Relaxed structures: amorphous Ge11Sb11S78

A learned potential made each cell by melting and quenching, and DFT then relaxed it at 0 K.

A cell of the glass, with its volume free (Ge11S76Sb10), relaxed in r2SCAN+rVV10:
97
Lattice="13.9445 0 0 0 13.9445 0 0 0 13.9445" pbc="T T T"
S 12.826 6.021 0.139
S 12.789 9.932 0.118
S 5.459 11.887 0.415
S 2.232 12.146 0.457
Ge 0.039 11.828 0.567
S 8.899 1.069 0.706
Ge 3.706 10.475 0.669
S 7.329 8.837 0.886
S 0.484 2.701 1.073
S 10.851 1.292 1.303
S 11.15 3.31 1.518
Sb 5.355 7.523 1.567
Sb 9.874 10.997 2.089
S 7.857 1.252 2.472
S 0.279 8.746 2.514
S 3.867 9.293 2.517
S 13.176 12.619 2.523
S 7.696 9.958 2.58
S 2.705 5.794 2.731
S 2.845 13.932 3.121
S 7.502 13.302 3.164
S 10.9 9.013 3.29
S 8.892 5.213 3.413
S 13.148 5.469 3.586
Ge 0.915 6.86 3.562
S 8.16 7.046 3.77
S 5.244 3.437 3.938
S 6.12 7.081 3.914
S 12.792 9.371 3.895
Ge 0.932 13.013 3.906
S 9.239 12.553 3.963
S 1.587 3.024 4.611
S 1.75 11.078 4.738
Sb 3.355 4.738 4.915
S 3.684 0.196 4.977
S 11.435 2.904 5.077
S 5.317 10.745 5.207
S 13.792 0.237 5.478
S 1.252 7.693 5.638
Sb 9.659 4.364 5.693
Ge 3.529 11.992 5.74
S 8.155 2.26 5.828
Ge 6.294 3.394 5.895
Sb 13.063 4.64 5.91
S 11.289 11.673 6.092
S 9.126 8.669 6.33
S 6.687 11.498 6.554
Sb 1.526 1.685 6.666
S 11.298 6.071 6.693
S 6.911 5.405 6.786
S 1.053 6.028 6.8
S 4.678 2.589 7.234
Ge 10.422 10.086 7.426
S 5.131 6.046 7.635
Sb 13.234 11.528 7.561
S 13.803 3.179 7.73
Sb 7.303 9.447 7.818
S 3.231 12.248 7.919
S 9.629 0.181 8.098
Sb 2.3 9.959 8.237
S 7.724 0.768 8.45
S 12.304 9.371 8.381
S 10.549 3.592 9.008
S 8.98 10.796 8.977
S 4.197 9.007 9.52
Ge 10.678 1.473 9.643
Sb 5.183 3.006 9.616
S 5.191 5.526 9.584
S 12.248 12.495 9.619
S 12.748 0.542 9.722
S 9.73 6.73 9.768
S 7.053 13.539 10.082
S 2.789 2.81 10.158
S 1.231 10.496 10.39
S 12.659 6.609 10.585
Ge 11.023 4.928 10.828
S 0.497 5.956 11.194
Ge 3.299 10.205 11.165
S 8.752 13.327 11.192
S 9.179 7.91 11.326
S 4.254 12.219 11.341
S 7.156 7.748 11.437
S 9.454 1.262 11.549
S 12.534 3.2 11.804
S 7.691 4.49 11.841
S 3.107 3.874 11.895
S 11.725 10.608 12.412
S 5.887 11.558 12.388
S 9.578 4.42 12.574
S 6.753 6.103 12.664
S 11.369 12.539 12.945
S 13.294 13.263 12.921
S 3.492 8.955 13
S 0.675 6.437 13.253
S 3.398 2.514 13.404
S 1.58 1.62 13.684
Ge 12.743 3.743 13.904

A cell of the glass, with its volume free (Ge11S79Sb12), relaxed in r2SCAN+rVV10:
102
Lattice="14.2556 0 0 0 14.2556 0 0 0 14.2556" pbc="T T T"
Sb 13.147 1.019 0.017
Sb 7.049 6.229 0.251
S 13.43 9.62 0.317
S 11.324 4.046 1.105
S 11.908 10.696 1.066
S 9.148 6.974 1.314
S 0.896 10.35 1.302
S 3.795 0.666 1.561
S 9.691 1.556 1.737
S 13.011 5.083 1.68
Ge 1.649 0.183 1.918
S 6.012 8.715 1.856
S 6.346 4.63 2.04
S 2.754 4.602 2.484
S 4.311 7.839 2.55
S 6.862 13.465 2.467
S 0.556 2.013 2.703
S 12.318 6.71 2.68
S 1.315 9.067 2.759
Ge 4.673 5.647 3.064
Ge 8.745 0.14 3.15
S 10.228 12.729 3.243
S 7.275 9.124 3.428
S 4.138 1.305 3.476
Sb 9.413 3.314 3.453
S 1.259 13.128 3.694
S 1.647 5.579 3.917
S 4.406 11.702 4.037
S 10.836 9.847 4.465
Sb 5.603 13.863 4.522
Ge 0.402 0.761 4.566
Ge 11.522 5.79 4.602
S 0.298 9.672 4.552
S 11.604 3.58 4.664
Ge 6.034 10.406 4.822
S 8.508 1.454 4.92
S 9.568 6.693 5.146
Ge 9.688 11.653 5.101
S 12.575 0.557 5.208
S 4.757 5.63 5.351
S 1.703 4.385 5.587
S 3.757 3.915 5.73
S 1.351 8.553 5.857
S 7.595 11.593 5.935
S 12.768 6.702 6.21
S 1.675 1.324 6.367
Sb 10.988 8.39 6.413
S 5.153 9.066 6.361
Sb 12.884 12.742 6.542
Sb 2.986 10.155 6.848
S 10.406 12.7 6.902
S 1.695 13.648 7.116
S 12.578 9.722 7.774
S 8.775 3.82 7.884
S 10.015 2.19 8.047
S 9.268 8.883 8.022
S 9.686 5.616 8.339
S 12.666 13.822 8.743
Sb 12.5 4.227 8.792
S 2.804 8.79 8.908
S 6.417 0.763 9.148
Sb 10.758 10.486 9.236
Sb 0.743 13.832 9.487
S 0.258 2.932 9.633
S 13.004 6.536 9.583
S 8.26 14.147 9.57
S 0.506 11.384 9.716
S 3.841 12.298 9.69
S 3.914 2.687 9.835
S 9.586 1.385 9.912
S 6.153 9.459 10.123
Ge 2.527 10.563 10.216
S 9.331 6.129 10.316
Sb 6.309 2.805 10.559
Sb 6.044 11.926 10.688
S 11.447 3.613 10.938
S 1.885 5.559 10.997
Ge 11.346 7.004 10.961
S 11.376 9.197 11.256
Ge 13.328 2.545 11.469
S 3.023 2.181 11.643
S 3.807 6.053 11.662
S 12.729 0.427 11.889
S 6.239 8.431 11.86
S 1.143 7.177 12.079
S 4.222 0.703 12.31
S 8.262 8.414 12.348
S 2.747 9.958 12.384
S 8.84 11.512 12.555
S 5.925 1.802 12.765
S 11.904 6.481 13.07
S 5.437 11.718 13.088
S 3.399 11.77 13.103
S 8.464 4.515 13.3
S 0.017 3.08 13.4
S 3.576 5.714 13.618
S 8.606 9.787 13.779
S 1.589 6.63 13.95
S 11.749 12.285 13.905
S 9.772 12.756 13.867
Ge 10.192 5.596 14.156
S 0.838 13.762 14.24

A cell of the glass, with its volume free (Ge11S76Sb10), relaxed in r2SCAN+rVV10:
97
Lattice="13.9793 0 0 0 13.9793 0 0 0 13.9793" pbc="T T T"
S 7.933 11.562 0.109
S 6.114 8.149 0.221
S 10.688 6.024 0.314
S 4.144 13.164 0.315
Sb 10.296 0.419 0.43
S 0.03 5.629 0.752
Ge 4.528 1.273 0.947
S 9.509 2.722 0.918
S 2.733 2.55 1.16
S 12.17 4.867 1.186
Sb 4.779 6.297 1.201
S 8.181 13.268 1.195
S 6.679 4.771 1.628
S 9.784 7.139 1.782
S 10.736 8.954 1.857
S 4.049 10.243 2.314
Ge 3.793 12.435 2.402
S 1.808 13.197 3.01
S 13.617 1.754 3.079
S 5.179 1.232 3.154
S 12.215 8.88 3.272
Sb 2.134 1.644 3.422
S 5.537 13.242 3.574
S 8.643 0.993 3.836
S 2.324 7.901 3.822
S 10.516 0.229 4.208
S 5.909 8.43 4.225
S 9.306 4.252 4.288
S 9.117 10.712 4.372
S 12.693 4.327 4.829
S 2.265 4.737 4.801
S 1.235 6.559 4.859
S 13.251 2.331 5.001
S 8.314 2.623 5.032
Ge 11.009 9.711 5.001
Ge 3.88 8.915 5.179
S 3.115 11.055 5.214
Ge 10.089 12.406 5.485
S 10.851 4.531 5.65
S 6.822 7.227 5.608
S 5.653 5.532 5.774
S 12.071 11.459 5.911
S 10.543 8.123 6.525
S 12.431 7.311 6.681
S 3.926 12.061 6.8
S 0.745 13.598 6.801
S 3.306 2.065 6.968
Sb 1.612 3.827 7.058
S 3.764 8.433 7.319
S 7.297 11.73 7.267
S 13.697 8.714 7.433
S 8.949 12.941 7.351
Ge 4.577 6.377 7.559
S 7.853 9.838 7.739
Sb 1.801 11.695 8.063
S 13.436 0.348 8.216
S 8.583 4.25 8.368
S 6.017 0.701 8.484
S 8.997 2.19 8.485
Sb 4.876 2.895 8.639
S 2.939 5.28 8.579
S 10.338 5.174 8.859
S 6.149 6.527 9.194
S 7.583 1.34 9.669
S 13.153 11.263 9.734
Sb 13.319 8.64 9.894
S 2.535 13.157 9.915
Ge 0.842 0.588 9.978
S 13.76 6.068 9.985
S 10.773 8.856 10.092
S 1.612 2.708 10.236
Sb 7.71 9.572 10.213
S 5.22 9.505 10.381
S 1.748 9.05 10.459
S 5.132 7.466 10.698
S 7.998 11.958 10.729
S 3.552 2.435 10.77
S 10.464 5.605 10.86
S 1.119 5.999 11.492
S 11.257 3.947 11.744
S 13.461 0.351 11.753
Ge 13.278 12.113 11.758
S 7.784 4.365 12.018
S 9.615 0.841 12.084
S 6.82 12.036 12.405
Sb 10.802 9.341 12.486
Ge 1.127 9.38 12.565
Ge 9.428 2.989 12.686
S 13.095 8.292 12.667
S 11.325 11.714 12.789
S 0.64 4.663 13
S 4.395 5.072 13.069
S 0.975 11.493 13.145
S 6.032 1.77 13.395
Ge 6.241 3.965 13.569
S 2.438 8.246 13.938
Sb 4.384 9.817 13.863

A cell of the glass, with its volume free (Ge11S80Sb12), relaxed in r2SCAN+rVV10:
103
Lattice="14.1678 0 0 0 14.1678 0 0 0 14.1678" pbc="T T T"
Ge 10.504 0.76 0.114
Ge 7.267 2.245 0.133
S 8.7 5.743 0.106
S 14.154 6.205 0.216
S 2.006 13.737 0.17
S 1.905 5.707 0.331
S 9.187 13.085 0.457
S 1.688 9.688 0.702
S 6.202 0.419 0.913
S 10.527 11.565 0.86
S 9.331 2.448 1.014
S 3.265 8.553 1.119
S 6.05 3.741 1.275
S 11.424 7.954 1.288
S 12.315 0.438 1.37
S 13.097 4.638 1.426
S 0.298 3.265 1.683
S 6.528 10.944 1.81
S 2.667 6.747 1.946
S 2.252 13.258 2.145
Ge 11.686 12.732 2.395
Ge 5.686 1.898 2.52
S 4.961 12.053 2.495
S 7.969 8.1 2.613
Ge 10.106 7.691 3.044
S 13.604 11.747 3.032
S 0.581 13.459 3.294
S 3.577 2.006 3.354
S 3.551 4.014 3.478
S 10.37 5.559 3.718
S 3.806 10.901 3.824
Sb 7.031 6.151 3.894
S 10.48 13.196 4.249
S 7.114 2.029 4.284
S 5.038 7.587 4.279
S 13.855 7.153 4.437
S 11.861 2.055 4.554
S 1.076 8.682 4.612
S 10.63 9.236 4.571
S 7.379 11.986 4.975
S 12.023 0.064 5.099
S 4.57 4.489 5.324
S 3.657 12.015 5.517
S 3.974 6.369 5.617
Ge 12.23 8.156 5.663
S 6.014 1.19 5.81
S 1.002 2.884 5.761
Ge 9.804 5.676 5.89
S 6.876 10.247 5.938
S 7.865 6.704 6.158
S 1.957 1.169 6.321
S 11.608 3.011 6.337
S 9.634 3.566 6.605
S 1.021 8.98 6.623
Ge 7.223 13.604 6.568
S 13.276 9.771 6.829
Ge 5.13 11.104 7.013
S 11.4 6.65 7.087
S 1.648 4.27 7.177
S 9.119 0.328 7.303
S 9.94 11.01 7.488
S 0.944 0.29 7.851
S 14.112 5.127 7.882
S 5.936 12.829 8.204
S 4.173 9.725 8.479
Ge 9.944 12.885 8.636
S 4.172 2.928 8.876
S 6.159 3.002 9.023
S 13.058 3.941 9.179
Sb 9.882 9.138 9.153
S 11.957 13.667 9.197
Sb 2.547 11.444 9.289
S 1.544 1.302 9.613
S 0.75 9.896 9.819
S 3.516 1.105 9.877
Sb 2.009 6.586 9.952
S 7.621 9.672 10.052
S 8.29 5.414 10.524
S 8.751 13.156 10.519
S 13.947 7.149 10.766
S 11.09 10.17 10.927
Ge 6.637 4.01 11.026
S 1.867 4.468 11.186
Sb 5.585 7.45 11.314
Sb 13.642 4.807 11.492
Sb 11.54 13.107 11.539
S 3.101 11.567 11.703
S 3.109 7.854 11.875
Sb 8.532 11.041 11.858
S 14.055 13.074 11.904
S 11.062 6.82 11.978
S 7.301 2.127 12.088
S 5.088 5.11 12.133
Sb 1.406 9.933 12.249
S 11.201 1.343 12.27
S 6.274 12.122 12.308
Sb 9.833 4.719 12.367
S 13.864 11.511 13.167
S 6.365 8.358 13.428
Sb 9.657 7.935 13.681
Sb 5.25 10.599 13.835
S 2.308 1.579 13.938
S 0.458 2.375 13.897

A cell of the glass, with its volume free (Ge11S76Sb10), relaxed in r2SCAN+rVV10:
97
Lattice="13.7465 0 0 0 13.7465 0 0 0 13.7465" pbc="T T T"
S 1.379 4.02 0.004
Ge 9.396 11.711 0.219
S 9.084 3.387 0.579
S 10.486 6.884 0.731
S 0.032 7.238 0.689
S 0.391 0.677 0.763
S 8.449 7.095 1.003
S 5.297 6.525 1.067
Sb 3.257 3.078 1.172
S 2.359 0.733 1.331
S 10.922 12.927 1.309
Ge 4.289 10.353 1.359
S 0.114 10.718 1.598
Ge 8.064 5.028 1.745
Ge 0.629 5.302 1.707
S 8.665 10.413 1.887
S 12.464 4.111 2.067
S 5.873 4.982 2.321
S 12.337 9.725 2.447
Ge 11.119 5.765 2.591
S 3.312 8.716 2.585
S 5.142 12 2.613
S 7.849 0.497 2.887
S 1.307 11.69 2.995
Sb 10.547 11.356 3.162
S 6.668 2.132 3.298
S 1.893 5.468 3.417
S 9.327 4.827 3.583
S 10.937 1.33 3.684
S 4.855 1.691 4.132
S 11.984 7.159 4.122
Ge 2.303 9.986 4.118
S 6.646 9.042 4.299
S 9.265 0.319 4.356
Ge 5.508 10.989 4.552
S 1.399 0.165 5.043
S 13.664 2.933 5.112
Sb 13.047 12.563 5.188
S 6.984 5.282 5.442
S 0.623 9.132 5.371
S 10.291 9.703 5.634
S 11.857 5.878 5.727
S 3.65 10.788 5.74
S 6.872 12.365 5.74
Sb 11.352 2.291 5.955
S 4.916 2.038 6.191
S 1.094 1.721 6.288
S 5.128 5.444 6.308
S 6.485 8.487 6.278
S 4.699 7.618 6.505
Sb 0.408 5.324 6.55
S 0.358 10.732 6.623
S 11.979 0.162 7.012
S 8.304 5.133 7.007
S 4.33 0.3 7.06
S 9.458 10.311 7.278
S 5.953 12.838 7.498
Sb 8.014 2.738 7.622
S 12.699 4.093 8.173
S 10.584 7.124 8.398
S 0.386 7.122 8.458
S 2.424 3.768 8.675
Ge 5.485 5.215 8.736
S 10.713 10.879 8.659
S 3.263 5.61 8.92
S 9.822 2.907 9.233
S 6.125 3.187 9.253
Ge 12.394 6.048 9.279
S 0.348 12.779 9.42
S 6.409 7.096 9.483
Sb 1.712 9.657 9.759
S 9.538 7.837 9.999
S 2.244 12.117 9.97
S 6.967 10.526 10.155
S 8.106 6.494 10.516
S 1.599 3.449 10.572
S 5.395 11.745 10.687
Sb 8.853 12.088 10.819
S 3.651 8.636 10.958
Ge 0.207 0.509 11.133
S 2.18 1.609 11.216
Sb 8.719 1.981 11.233
S 12.325 2.058 11.183
S 12.256 5.889 11.463
S 0.072 9.311 11.566
S 10.822 0.902 12.046
S 4.469 4.771 12.116
Sb 0.693 6.958 12.08
Ge 4.446 10.324 12.16
S 10.248 10.625 12.211
S 9.142 4.103 12.404
S 4.717 2.877 12.83
S 5.931 5.935 12.952
S 7.836 12.937 12.996
S 0.153 13.04 13.012
S 3.006 11.314 13.554
S 5.846 9.514 13.711

A cell of the glass, with its volume free (Ge11S80Sb12), relaxed in r2SCAN+rVV10:
103
Lattice="14.1695 0 0 0 14.1695 0 0 0 14.1695" pbc="T T T"
Sb 5.302 2.355 0.047
Sb 11.09 12.778 0.066
S 13.483 13.383 0.127
S 3.128 1.074 0.218
S 13.337 9.854 0.169
S 11.343 10.333 0.19
S 8.407 11.314 0.379
S 12.812 2.701 0.473
S 2.225 10.972 0.649
S 1.876 4.503 0.785
S 13.122 6.285 1.072
Ge 0.153 11.599 1.151
Ge 2.304 2.498 1.718
S 8.1 3.724 1.745
S 9.351 5.284 1.763
Sb 4.116 12.178 1.755
Ge 4.053 8.243 2.099
S 9.227 2.018 2.213
S 5.505 1.931 2.497
S 13.255 2.804 2.47
S 10.717 13.176 2.549
Sb 8.654 11.969 2.572
S 5.098 6.359 2.734
S 5.164 10.068 2.736
S 0.62 1.48 2.786
S 10.206 8.189 2.79
S 1.901 8.086 2.858
S 6.767 13.399 3.026
S 3.98 3.158 3.083
S 13.845 11.892 3.295
S 11.733 9.345 3.404
S 3.121 13.049 3.823
S 9.929 2.429 4.079
S 8.517 8.617 4.053
S 13.103 8.154 4.379
Sb 1.641 11.158 4.5
S 1.688 5.21 4.604
S 8.851 10.486 4.628
S 2.18 7.251 4.706
S 5.262 6.344 4.779
S 7.219 5.471 4.966
S 12.594 4.549 5.202
Sb 6.512 13.291 5.512
Ge 8.686 1.44 5.686
S 6.475 1.594 5.695
S 8.948 13.399 5.936
S 0.307 4.761 6.013
S 0.273 0 6.194
Sb 11.048 6.222 6.174
S 12.692 8.06 6.387
S 0.37 12.157 6.459
S 2.197 0.636 6.551
S 7.193 5.142 6.929
S 11.503 1.548 7.241
S 9.687 2.535 7.378
S 9.908 9.757 7.553
S 7.785 6.935 7.885
S 11.16 11.282 7.905
S 2.727 11.365 8.061
S 3.147 3.723 8.177
S 4.895 0.001 8.386
Ge 2.747 13.632 8.379
S 11.293 5.443 8.499
S 8 10.403 8.455
S 11.672 0.369 8.87
S 1.386 3.17 9.007
S 1.156 6.59 9.113
Sb 3.578 5.947 9.201
S 4.356 10.728 9.174
Ge 9.313 6.036 9.281
S 8.65 11.827 9.684
S 12.417 8.506 9.77
Ge 11.691 10.592 10.03
S 8.409 4.215 10.207
Sb 0.49 9.453 10.218
S 7.314 1.107 10.338
S 12.357 1.804 10.268
S 1.694 13.852 10.309
Ge 5.244 0.335 10.54
S 9.509 7.495 10.932
S 13.434 11.523 10.996
S 6.788 5.064 11.147
S 5.886 8.477 11.135
S 3.85 11.224 11.106
Sb 1.835 2.004 11.172
S 4.297 2.24 11.189
S 9.757 10.932 11.2
Ge 1.159 6.241 11.325
S 3.182 5.308 11.552
Ge 7.51 7.127 11.83
S 5.18 12.616 11.843
S 13.726 4.756 11.889
S 11.693 1.179 12.06
Sb 8.411 0.063 12.251
S 0.905 8.18 12.338
S 9.885 2.033 12.605
Sb 5.826 9.32 13.457
S 6.704 0.343 13.99
S 10.216 5.305 13.974
S 7.643 7.714 13.963
Ge 13.97 4.545 14.112
S 11.519 6.833 14.051
S 3.958 7.829 14.106
